Relaxed structures from a DFT study of Si(nPr)(OMe)3 adsorbed on hydroxylated anatase TiO2(001), with 4.7 terminal OH per nm²

They can include metastable forms and reference structures, such as a clean host or a free molecule. Learned potentials proposed many of the starting structures, and made any amorphous part.

A slab (C6H28O81SiTi36), relaxed in r2SCAN+rVV10 with the first 63 atoms held:
152
Lattice="11.3252 0 0 0 11.3252 0 0 0 36" pbc="T T F"
H 8.209 0.358 5
H 1.219 0.565 5.51
H 5.074 3.08 5.616
O 7.602 0.597 5.709
H 11.316 2.146 5.725
O 0.296 0.587 5.818
O 3.492 0.589 5.821
H 3.692 1.567 5.768
H 7.426 2.144 5.76
O 11.254 3.138 5.788
O 4.137 3.077 5.883
O 7.269 3.125 5.881
O 0.017 5.879 6.621
O 3.733 5.895 6.627
O 7.56 5.909 6.598
O 11.28 9.149 6.622
O 3.805 9.166 6.598
O 7.571 9.197 6.658
Ti 11.31 4.165 7.205
Ti 3.755 10.856 7.22
Ti 7.536 10.867 7.233
Ti 3.772 4.221 7.28
Ti 7.527 4.213 7.252
Ti 11.322 10.812 7.269
Ti -0.001 7.499 7.414
Ti 3.772 7.538 7.405
Ti 7.549 7.511 7.417
O 9.453 11.131 7.65
O 5.666 11.151 7.643
O 1.909 3.917 7.657
O 9.411 4.004 7.693
O 5.644 4.198 7.778
O 5.663 7.532 7.775
O 9.434 7.519 7.785
O 1.884 7.566 7.78
O 1.871 10.9 7.752
O 3.765 3.738 9.233
O 7.541 3.722 9.218
O 11.323 3.737 9.187
O 7.551 11.246 9.197
O 11.315 11.25 9.237
O 3.781 11.277 9.204
O 3.774 7.502 9.328
O 7.546 7.479 9.333
O 11.324 7.494 9.337
Ti 1.874 3.714 9.639
Ti 9.431 3.734 9.633
Ti 5.655 11.305 9.639
Ti 9.438 11.298 9.65
Ti 5.659 3.75 9.663
Ti 1.887 7.501 9.727
Ti 5.658 7.518 9.728
Ti 9.437 7.51 9.728
Ti 1.89 11.271 9.658
O 1.877 1.839 10.058
O 5.665 1.846 10.059
O 9.434 1.844 10.06
O 1.883 5.615 10.093
O 5.657 5.631 10.125
O 9.435 5.617 10.103
O 1.894 9.389 10.119
O 5.66 9.404 10.093
O 9.427 9.398 10.096
O 5.637 11.295 11.614
O 9.466 11.295 11.627
O 1.873 3.729 11.669
O 5.634 3.718 11.686
O 9.45 3.72 11.659
O 1.889 7.51 11.669
O 5.677 7.524 11.709
O 9.4 7.505 11.703
O 1.893 11.286 11.663
Ti 1.9 9.41 12.04
Ti 5.71 9.417 12.046
Ti 9.395 9.413 12.034
Ti 5.641 1.831 12.079
Ti 1.886 1.869 12.084
Ti 9.461 1.856 12.063
Ti 1.868 5.623 12.101
Ti 5.67 5.593 12.12
Ti 9.388 5.588 12.12
O 3.794 9.405 12.442
O 11.323 9.353 12.413
O 7.552 9.473 12.438
O 0.009 1.792 12.5
O 3.762 1.815 12.522
O 7.564 1.796 12.47
O 7.527 5.588 12.5
O 11.3 5.632 12.549
O 3.757 5.659 12.522
O 5.676 1.619 14.021
O 9.447 1.809 14.049
O 1.873 5.982 14.016
O 1.889 9.334 13.996
O 5.695 9.539 14.024
O 9.431 9.495 13.981
O 1.874 1.807 14.079
O 5.597 5.648 14.127
O 9.42 5.611 14.117
Ti -0.001 9.353 14.294
Ti 3.797 9.431 14.334
Ti 7.579 1.792 14.422
Ti 0.036 1.442 14.489
Ti 3.774 1.464 14.509
Ti 11.308 6.002 14.513
Ti 3.761 6.085 14.48
Ti 7.571 9.374 14.454
Ti 7.551 5.807 14.602
O 7.246 3.663 14.707
O 7.517 7.606 14.669
H 6.288 3.706 14.852
O 0.046 11.079 14.974
O 11.212 7.718 15.098
O 3.86 7.768 15.096
O 3.678 11.09 15.086
O 7.572 11.29 15.101
O 3.927 2.49 15.942
O 0.234 4.933 15.925
O 3.4 4.998 15.942
H 3.758 3.473 16.024
O 11.236 2.334 16.105
H 0.07 3.968 16.088
H 2.451 4.984 16.161
O 7.475 5.656 16.422
O 7.982 9.51 16.448
O 7.847 1.753 16.463
H 10.659 1.829 16.708
H 7.362 4.783 16.804
Si 7.968 11.297 16.761
H 8.82 3.489 16.995
H 4.921 0.204 17.091
H 8.842 7.74 17.066
O 9.552 0.171 17.23
H 10.422 9.598 17.165
H 5.392 9.848 17.202
C 8.169 2.73 17.434
H 7.122 7.908 17.436
C 8.072 8.438 17.39
C 10.441 10.522 17.749
H 0.125 10.932 17.712
H 7.25 3.185 17.821
C 5.342 10.786 17.77
C 6.752 11.219 18.181
H 8.694 2.264 18.27
H 8.326 8.833 18.373
H 3.405 10.307 18.625
H 6.695 0.866 18.681
H 10.193 10.283 18.788
H 7.138 10.523 18.935
C 4.403 10.605 18.955
H 4.306 0.211 19.518
H 4.775 9.838 19.639

A slab (C6H28O81SiTi36), relaxed in r2SCAN+rVV10 with the first 63 atoms held:
152
Lattice="11.3252 0 0 0 11.3252 0 0 0 36" pbc="T T F"
H 8.209 0.358 5
H 1.219 0.565 5.51
H 5.074 3.08 5.616
O 7.602 0.597 5.709
H 11.316 2.146 5.725
O 0.296 0.587 5.818
O 3.492 0.589 5.821
H 3.692 1.567 5.768
H 7.426 2.144 5.76
O 11.254 3.138 5.788
O 4.137 3.077 5.883
O 7.269 3.125 5.881
O 0.017 5.879 6.621
O 3.733 5.895 6.627
O 7.56 5.909 6.598
O 11.28 9.149 6.622
O 3.805 9.166 6.598
O 7.571 9.197 6.658
Ti 11.31 4.165 7.205
Ti 3.755 10.856 7.22
Ti 7.536 10.867 7.233
Ti 3.772 4.221 7.28
Ti 7.527 4.213 7.252
Ti 11.322 10.812 7.269
Ti -0.001 7.499 7.414
Ti 3.772 7.538 7.405
Ti 7.549 7.511 7.417
O 9.453 11.131 7.65
O 5.666 11.151 7.643
O 1.909 3.917 7.657
O 9.411 4.004 7.693
O 5.644 4.198 7.778
O 5.663 7.532 7.775
O 9.434 7.519 7.785
O 1.884 7.566 7.78
O 1.871 10.9 7.752
O 3.765 3.738 9.233
O 7.541 3.722 9.218
O 11.323 3.737 9.187
O 7.551 11.246 9.197
O 11.315 11.25 9.237
O 3.781 11.277 9.204
O 3.774 7.502 9.328
O 7.546 7.479 9.333
O 11.324 7.494 9.337
Ti 1.874 3.714 9.639
Ti 9.431 3.734 9.633
Ti 5.655 11.305 9.639
Ti 9.438 11.298 9.65
Ti 5.659 3.75 9.663
Ti 1.887 7.501 9.727
Ti 5.658 7.518 9.728
Ti 9.437 7.51 9.728
Ti 1.89 11.271 9.658
O 1.877 1.839 10.058
O 5.665 1.846 10.059
O 9.434 1.844 10.06
O 1.883 5.615 10.093
O 5.657 5.631 10.125
O 9.435 5.617 10.103
O 1.894 9.389 10.119
O 5.66 9.404 10.093
O 9.427 9.398 10.096
O 5.636 11.295 11.614
O 9.466 11.294 11.627
O 1.872 3.729 11.669
O 5.634 3.718 11.686
O 9.45 3.72 11.659
O 1.889 7.51 11.669
O 5.677 7.524 11.709
O 9.4 7.505 11.703
O 1.892 11.286 11.663
Ti 1.9 9.41 12.04
Ti 5.709 9.417 12.046
Ti 9.395 9.413 12.034
Ti 5.64 1.831 12.079
Ti 1.885 1.869 12.084
Ti 9.46 1.856 12.064
Ti 1.868 5.623 12.101
Ti 5.67 5.593 12.119
Ti 9.388 5.587 12.12
O 3.793 9.405 12.442
O 11.322 9.352 12.413
O 7.551 9.473 12.438
O 0.008 1.792 12.5
O 3.762 1.815 12.522
O 7.564 1.796 12.471
O 7.527 5.588 12.5
O 11.3 5.632 12.548
O 3.757 5.659 12.522
O 5.676 1.621 14.022
O 9.447 1.809 14.049
O 1.873 5.982 14.016
O 1.888 9.334 13.996
O 5.694 9.539 14.023
O 9.43 9.495 13.981
O 1.873 1.807 14.078
O 5.597 5.648 14.127
O 9.42 5.612 14.117
Ti 3.797 9.431 14.333
Ti 11.324 9.353 14.294
Ti 7.578 1.792 14.422
Ti 0.035 1.442 14.489
Ti 3.773 1.464 14.509
Ti 11.308 6.003 14.512
Ti 3.761 6.085 14.479
Ti 7.57 9.375 14.453
Ti 7.552 5.808 14.602
O 7.246 3.664 14.706
O 7.517 7.607 14.669
H 6.287 3.708 14.845
O 0.046 11.079 14.974
O 11.212 7.719 15.098
O 3.86 7.768 15.096
O 3.678 11.09 15.086
O 7.571 11.29 15.101
O 3.925 2.49 15.943
O 0.233 4.933 15.924
O 3.4 4.998 15.942
H 3.757 3.473 16.025
O 11.235 2.336 16.105
H 0.068 3.968 16.087
H 2.451 4.984 16.161
O 7.476 5.657 16.422
O 7.982 9.51 16.448
O 7.847 1.752 16.463
H 10.658 1.832 16.708
H 7.361 4.783 16.803
Si 7.969 11.297 16.76
H 8.819 3.489 16.997
H 4.926 0.206 17.089
H 8.839 7.737 17.062
O 9.553 0.171 17.228
H 10.423 9.598 17.164
H 5.388 9.85 17.209
C 8.168 2.73 17.434
H 7.121 7.91 17.438
C 8.072 8.438 17.389
C 10.443 10.522 17.747
H 0.127 10.932 17.708
H 7.248 3.184 17.82
C 5.343 10.791 17.772
C 6.754 11.219 18.181
H 8.692 2.264 18.27
H 8.331 8.832 18.371
H 3.403 10.326 18.63
H 6.7 0.865 18.683
H 10.195 10.285 18.786
H 7.139 10.52 18.934
C 4.403 10.62 18.957
H 4.31 0.23 19.515
H 4.771 9.855 19.645

A slab (C6H28O81SiTi36), relaxed in r2SCAN+rVV10 with the first 63 atoms held:
152
Lattice="11.3252 0 0 0 11.3252 0 0 0 36" pbc="T T F"
H 8.209 0.358 5
H 1.219 0.565 5.51
H 5.074 3.08 5.616
O 7.602 0.597 5.709
H 11.316 2.146 5.725
O 0.296 0.587 5.818
O 3.492 0.589 5.821
H 3.692 1.567 5.768
H 7.426 2.144 5.76
O 11.254 3.138 5.788
O 4.137 3.077 5.883
O 7.269 3.125 5.881
O 0.017 5.879 6.621
O 3.733 5.895 6.627
O 7.56 5.909 6.598
O 11.28 9.149 6.622
O 3.805 9.166 6.598
O 7.571 9.197 6.658
Ti 11.31 4.165 7.205
Ti 3.755 10.856 7.22
Ti 7.536 10.867 7.233
Ti 3.772 4.221 7.28
Ti 7.527 4.213 7.252
Ti 11.322 10.812 7.269
Ti -0.001 7.499 7.414
Ti 3.772 7.538 7.405
Ti 7.549 7.511 7.417
O 9.453 11.131 7.65
O 5.666 11.151 7.643
O 1.909 3.917 7.657
O 9.411 4.004 7.693
O 5.644 4.198 7.778
O 5.663 7.532 7.775
O 9.434 7.519 7.785
O 1.884 7.566 7.78
O 1.871 10.9 7.752
O 3.765 3.738 9.233
O 7.541 3.722 9.218
O 11.323 3.737 9.187
O 7.551 11.246 9.197
O 11.315 11.25 9.237
O 3.781 11.277 9.204
O 3.774 7.502 9.328
O 7.546 7.479 9.333
O 11.324 7.494 9.337
Ti 1.874 3.714 9.639
Ti 9.431 3.734 9.633
Ti 5.655 11.305 9.639
Ti 9.438 11.298 9.65
Ti 5.659 3.75 9.663
Ti 1.887 7.501 9.727
Ti 5.658 7.518 9.728
Ti 9.437 7.51 9.728
Ti 1.89 11.271 9.658
O 1.877 1.839 10.058
O 5.665 1.846 10.059
O 9.434 1.844 10.06
O 1.883 5.615 10.093
O 5.657 5.631 10.125
O 9.435 5.617 10.103
O 1.894 9.389 10.119
O 5.66 9.404 10.093
O 9.427 9.398 10.096
O 5.636 11.295 11.614
O 9.466 11.294 11.627
O 1.873 3.729 11.669
O 5.634 3.718 11.686
O 9.45 3.72 11.659
O 1.889 7.51 11.669
O 5.677 7.524 11.709
O 9.399 7.505 11.703
O 1.892 11.286 11.663
Ti 1.9 9.41 12.04
Ti 5.709 9.417 12.046
Ti 9.394 9.413 12.034
Ti 5.641 1.831 12.079
Ti 1.886 1.869 12.084
Ti 9.461 1.856 12.063
Ti 1.868 5.623 12.101
Ti 5.67 5.593 12.119
Ti 9.388 5.588 12.12
O 3.793 9.405 12.442
O 11.322 9.352 12.413
O 7.551 9.474 12.438
O 0.009 1.792 12.5
O 3.762 1.815 12.521
O 7.564 1.796 12.471
O 7.526 5.588 12.501
O 11.3 5.632 12.548
O 3.757 5.659 12.522
O 5.676 1.62 14.022
O 9.447 1.809 14.048
O 1.873 5.982 14.016
O 1.888 9.334 13.996
O 5.694 9.54 14.024
O 9.43 9.495 13.982
O 1.874 1.807 14.078
O 5.596 5.648 14.127
O 9.419 5.612 14.117
Ti 3.796 9.432 14.333
Ti 11.324 9.353 14.293
Ti 7.579 1.792 14.422
Ti 0.036 1.442 14.489
Ti 3.773 1.464 14.509
Ti 11.308 6.003 14.512
Ti 3.761 6.085 14.479
Ti 7.57 9.376 14.454
Ti 7.551 5.809 14.602
O 7.246 3.664 14.705
O 7.516 7.607 14.669
H 6.286 3.709 14.842
O 0.046 11.079 14.973
O 11.212 7.719 15.098
O 3.86 7.769 15.095
O 3.677 11.09 15.087
O 7.572 11.291 15.102
O 3.925 2.492 15.941
O 0.233 4.933 15.925
O 3.4 5 15.943
H 3.756 3.475 16.023
O 11.237 2.336 16.105
H 0.07 3.968 16.087
H 2.451 4.986 16.163
O 7.475 5.657 16.422
O 7.98 9.511 16.449
O 7.852 1.753 16.463
H 10.661 1.831 16.708
H 7.359 4.784 16.803
Si 7.972 11.298 16.761
H 8.822 3.493 16.989
H 4.941 0.254 17.085
H 8.831 7.734 17.061
O 9.557 0.169 17.226
H 10.424 9.594 17.161
H 5.371 9.887 17.199
C 8.176 2.732 17.431
H 7.115 7.915 17.444
C 8.069 8.438 17.39
C 10.446 10.519 17.743
H 0.131 10.928 17.702
H 7.258 3.185 17.823
C 5.341 10.826 17.766
C 6.759 11.225 18.183
H 8.707 2.268 18.264
H 8.334 8.832 18.371
H 3.389 10.396 18.613
H 6.721 0.867 18.693
H 10.201 10.283 18.783
H 7.13 10.512 18.929
C 4.393 10.669 18.946
H 4.315 0.278 19.508
H 4.743 9.895 19.633

A slab (C6H28O81SiTi36), relaxed in r2SCAN+rVV10 with the first 63 atoms held:
152
Lattice="11.3252 0 0 0 11.3252 0 0 0 36" pbc="T T F"
H 8.209 0.358 5
H 1.219 0.565 5.51
H 5.074 3.08 5.616
O 7.602 0.597 5.709
H 11.316 2.146 5.725
O 0.296 0.587 5.818
O 3.492 0.589 5.821
H 3.692 1.567 5.768
H 7.426 2.144 5.76
O 11.254 3.138 5.788
O 4.137 3.077 5.883
O 7.269 3.125 5.881
O 0.017 5.879 6.621
O 3.733 5.895 6.627
O 7.56 5.909 6.598
O 11.28 9.149 6.622
O 3.805 9.166 6.598
O 7.571 9.197 6.658
Ti 11.31 4.165 7.205
Ti 3.755 10.856 7.22
Ti 7.536 10.867 7.233
Ti 3.772 4.221 7.28
Ti 7.527 4.213 7.252
Ti 11.322 10.812 7.269
Ti -0.001 7.499 7.414
Ti 3.772 7.538 7.405
Ti 7.549 7.511 7.417
O 9.453 11.131 7.65
O 5.666 11.151 7.643
O 1.909 3.917 7.657
O 9.411 4.004 7.693
O 5.644 4.198 7.778
O 5.663 7.532 7.775
O 9.434 7.519 7.785
O 1.884 7.566 7.78
O 1.871 10.9 7.752
O 3.765 3.738 9.233
O 7.541 3.722 9.218
O 11.323 3.737 9.187
O 7.551 11.246 9.197
O 11.315 11.25 9.237
O 3.781 11.277 9.204
O 3.774 7.502 9.328
O 7.546 7.479 9.333
O 11.324 7.494 9.337
Ti 1.874 3.714 9.639
Ti 9.431 3.734 9.633
Ti 5.655 11.305 9.639
Ti 9.438 11.298 9.65
Ti 5.659 3.75 9.663
Ti 1.887 7.501 9.727
Ti 5.658 7.518 9.728
Ti 9.437 7.51 9.728
Ti 1.89 11.271 9.658
O 1.877 1.839 10.058
O 5.665 1.846 10.059
O 9.434 1.844 10.06
O 1.883 5.615 10.093
O 5.657 5.631 10.125
O 9.435 5.617 10.103
O 1.894 9.389 10.119
O 5.66 9.404 10.093
O 9.427 9.398 10.096
O 5.632 11.285 11.611
O 9.406 11.297 11.629
O 1.891 3.711 11.651
O 5.654 3.722 11.693
O 9.411 3.718 11.68
O 1.883 7.51 11.694
O 5.67 7.525 11.696
O 9.44 7.516 11.697
O 1.9 11.299 11.651
Ti 1.841 9.409 12.05
Ti 5.66 9.408 12.036
Ti 9.474 9.42 12.043
Ti 5.63 1.832 12.07
Ti 1.881 1.853 12.075
Ti 9.377 1.858 12.074
Ti 1.867 5.598 12.085
Ti 5.676 5.598 12.119
Ti 9.468 5.614 12.129
O 3.764 9.417 12.438
O 7.552 9.409 12.437
O 11.32 9.445 12.426
O 3.74 1.816 12.533
O 7.515 1.779 12.482
O 11.302 1.765 12.506
O 0.016 5.597 12.455
O 3.802 5.669 12.52
O 7.545 5.65 12.572
O 5.646 1.519 13.991
O 1.922 5.702 14.022
O 5.656 9.449 13.999
O 1.863 9.469 14.008
O 9.456 9.478 14.007
O 9.353 1.795 14.069
O 1.864 1.891 14.117
O 9.465 5.734 14.077
O 5.653 5.754 14.135
Ti 3.761 9.444 14.326
Ti 7.557 9.4 14.333
Ti 0.007 1.826 14.435
Ti -0.001 9.345 14.449
Ti 7.52 1.401 14.477
Ti 3.78 1.469 14.52
Ti 7.59 6.033 14.55
Ti 3.813 6.062 14.483
O 11.029 3.732 14.623
H 10.064 3.801 14.556
Ti 0.102 5.797 14.574
O 11.324 7.585 14.727
O 3.733 7.759 15.05
O 0.004 11.31 15.027
O 7.582 7.757 15.105
O 3.709 11.102 15.117
O 7.564 11.065 15.116
O 4.033 2.515 15.942
O 7.177 2.492 15.932
H 3.864 3.501 16.026
O 3.546 5.045 16.013
O 7.644 5.03 16.005
H 7.502 4.047 16.061
H 6.235 2.489 16.182
H 2.632 5.164 16.336
O 0.539 5.517 16.367
O 0.059 9.509 16.438
O 11.063 1.777 16.451
H 0.358 4.623 16.672
Si 11.269 11.301 16.732
H 9.949 3.469 16.86
H 9.044 9.363 17.142
H 1.335 8.094 17.239
H 2.113 0.961 17.273
C 10.505 2.691 17.386
H 10.936 7.72 17.367
C 0.347 8.519 17.424
O 9.848 11.247 17.547
H 2.145 10.581 17.627
C 1.524 0.153 17.722
C 8.993 10.172 17.876
H 7.971 10.55 17.904
H 9.819 2.16 18.044
H 11.302 3.143 17.986
H 0.325 8.982 18.413
H 9.248 9.765 18.859
C 1.314 0.467 19.21
H 0.651 1.33 19.324
H 3.145 1.589 19.475
H 0.792 10.961 19.697
C 2.63 0.74 19.928
H 3.297 11.203 19.857
H 2.475 0.961 20.986

A slab (C6H28O81SiTi36), relaxed in r2SCAN+rVV10 with the first 63 atoms held:
152
Lattice="11.3252 0 0 0 11.3252 0 0 0 36" pbc="T T F"
H 8.209 0.358 5
H 1.219 0.565 5.51
H 5.074 3.08 5.616
O 7.602 0.597 5.709
H 11.316 2.146 5.725
O 0.296 0.587 5.818
O 3.492 0.589 5.821
H 3.692 1.567 5.768
H 7.426 2.144 5.76
O 11.254 3.138 5.788
O 4.137 3.077 5.883
O 7.269 3.125 5.881
O 0.017 5.879 6.621
O 3.733 5.895 6.627
O 7.56 5.909 6.598
O 11.28 9.149 6.622
O 3.805 9.166 6.598
O 7.571 9.197 6.658
Ti 11.31 4.165 7.205
Ti 3.755 10.856 7.22
Ti 7.536 10.867 7.233
Ti 3.772 4.221 7.28
Ti 7.527 4.213 7.252
Ti 11.322 10.812 7.269
Ti -0.001 7.499 7.414
Ti 3.772 7.538 7.405
Ti 7.549 7.511 7.417
O 9.453 11.131 7.65
O 5.666 11.151 7.643
O 1.909 3.917 7.657
O 9.411 4.004 7.693
O 5.644 4.198 7.778
O 5.663 7.532 7.775
O 9.434 7.519 7.785
O 1.884 7.566 7.78
O 1.871 10.9 7.752
O 3.765 3.738 9.233
O 7.541 3.722 9.218
O 11.323 3.737 9.187
O 7.551 11.246 9.197
O 11.315 11.25 9.237
O 3.781 11.277 9.204
O 3.774 7.502 9.328
O 7.546 7.479 9.333
O 11.324 7.494 9.337
Ti 1.874 3.714 9.639
Ti 9.431 3.734 9.633
Ti 5.655 11.305 9.639
Ti 9.438 11.298 9.65
Ti 5.659 3.75 9.663
Ti 1.887 7.501 9.727
Ti 5.658 7.518 9.728
Ti 9.437 7.51 9.728
Ti 1.89 11.271 9.658
O 1.877 1.839 10.058
O 5.665 1.846 10.059
O 9.434 1.844 10.06
O 1.883 5.615 10.093
O 5.657 5.631 10.125
O 9.435 5.617 10.103
O 1.894 9.389 10.119
O 5.66 9.404 10.093
O 9.427 9.398 10.096
O 5.661 11.297 11.628
O 9.412 11.284 11.62
O 1.883 3.726 11.671
O 5.634 3.728 11.684
O 9.457 3.724 11.674
O 1.875 7.513 11.673
O 5.677 7.522 11.7
O 9.414 7.508 11.696
O 1.898 11.289 11.655
Ti 1.878 9.414 12.04
Ti 5.667 9.418 12.036
Ti 9.41 9.405 12.043
Ti 5.654 1.845 12.106
Ti 9.436 1.842 12.075
Ti 1.895 1.86 12.097
Ti 1.874 5.611 12.092
Ti 5.663 5.589 12.11
Ti 9.437 5.581 12.118
O 3.774 9.416 12.433
O 11.308 9.417 12.431
O 0.012 1.8 12.496
O 3.764 1.824 12.55
O 7.547 1.878 12.505
O 3.773 5.643 12.513
O 7.542 5.596 12.546
O 11.319 5.623 12.538
O 7.537 9.44 12.47
O 9.456 1.542 13.979
O 5.672 1.621 14.044
O 1.892 5.975 14.004
O 1.878 9.376 13.991
O 5.658 9.449 14
O 9.421 9.398 14
O 1.86 1.719 14.092
O 5.634 5.732 14.106
O 9.446 5.748 14.094
Ti 3.763 9.419 14.342
Ti 11.305 9.396 14.342
Ti 7.521 9.43 14.403
Ti 0.004 1.404 14.465
Ti 3.779 1.434 14.543
Ti 7.568 1.473 14.479
Ti 7.551 6.005 14.522
Ti 0.009 6.065 14.523
Ti 3.772 6.074 14.466
O 7.551 7.681 15.028
O 3.817 7.752 15.094
O 11.292 7.759 15.143
O 0.014 11.055 15.108
O 3.74 11.051 15.14
O 7.604 11.106 15.072
O 7.752 2.529 15.894
O 10.999 2.538 15.891
O 3.45 4.986 15.925
O 3.851 2.437 15.983
H 3.803 3.429 16.048
H 0.084 4.057 16.001
O 0.254 5.043 15.963
H 10.058 2.554 16.138
H 7.621 3.499 16.09
O 7.533 5.079 16.099
H 2.513 4.984 16.193
H 5.651 11.133 16.848
H 7.572 5.675 16.886
H 9.381 8.173 17.08
H 4.923 6.815 17.208
O 6.789 9.433 17.162
H 2.345 7.215 17.264
H 7.236 0.086 17.601
H 9.777 6.513 17.561
H 3.918 9.108 17.615
C 6.369 10.755 17.573
C 9.212 7.404 17.836
O 7.821 7.051 17.892
C 5.03 7.334 18.165
Si 6.668 8.181 18.222
C 2.495 7.634 18.26
H 1.686 8.344 18.447
C 3.858 8.308 18.361
H 5.91 10.724 18.561
H 9.549 7.766 18.81
H 4.997 6.548 18.93
H 2.405 6.82 18.983
H 3.952 8.803 19.334
O 6.977 8.841 19.688
H 7.526 7.156 20.79
C 6.932 8.071 20.88
H 5.903 7.798 21.132
H 7.341 8.676 21.689
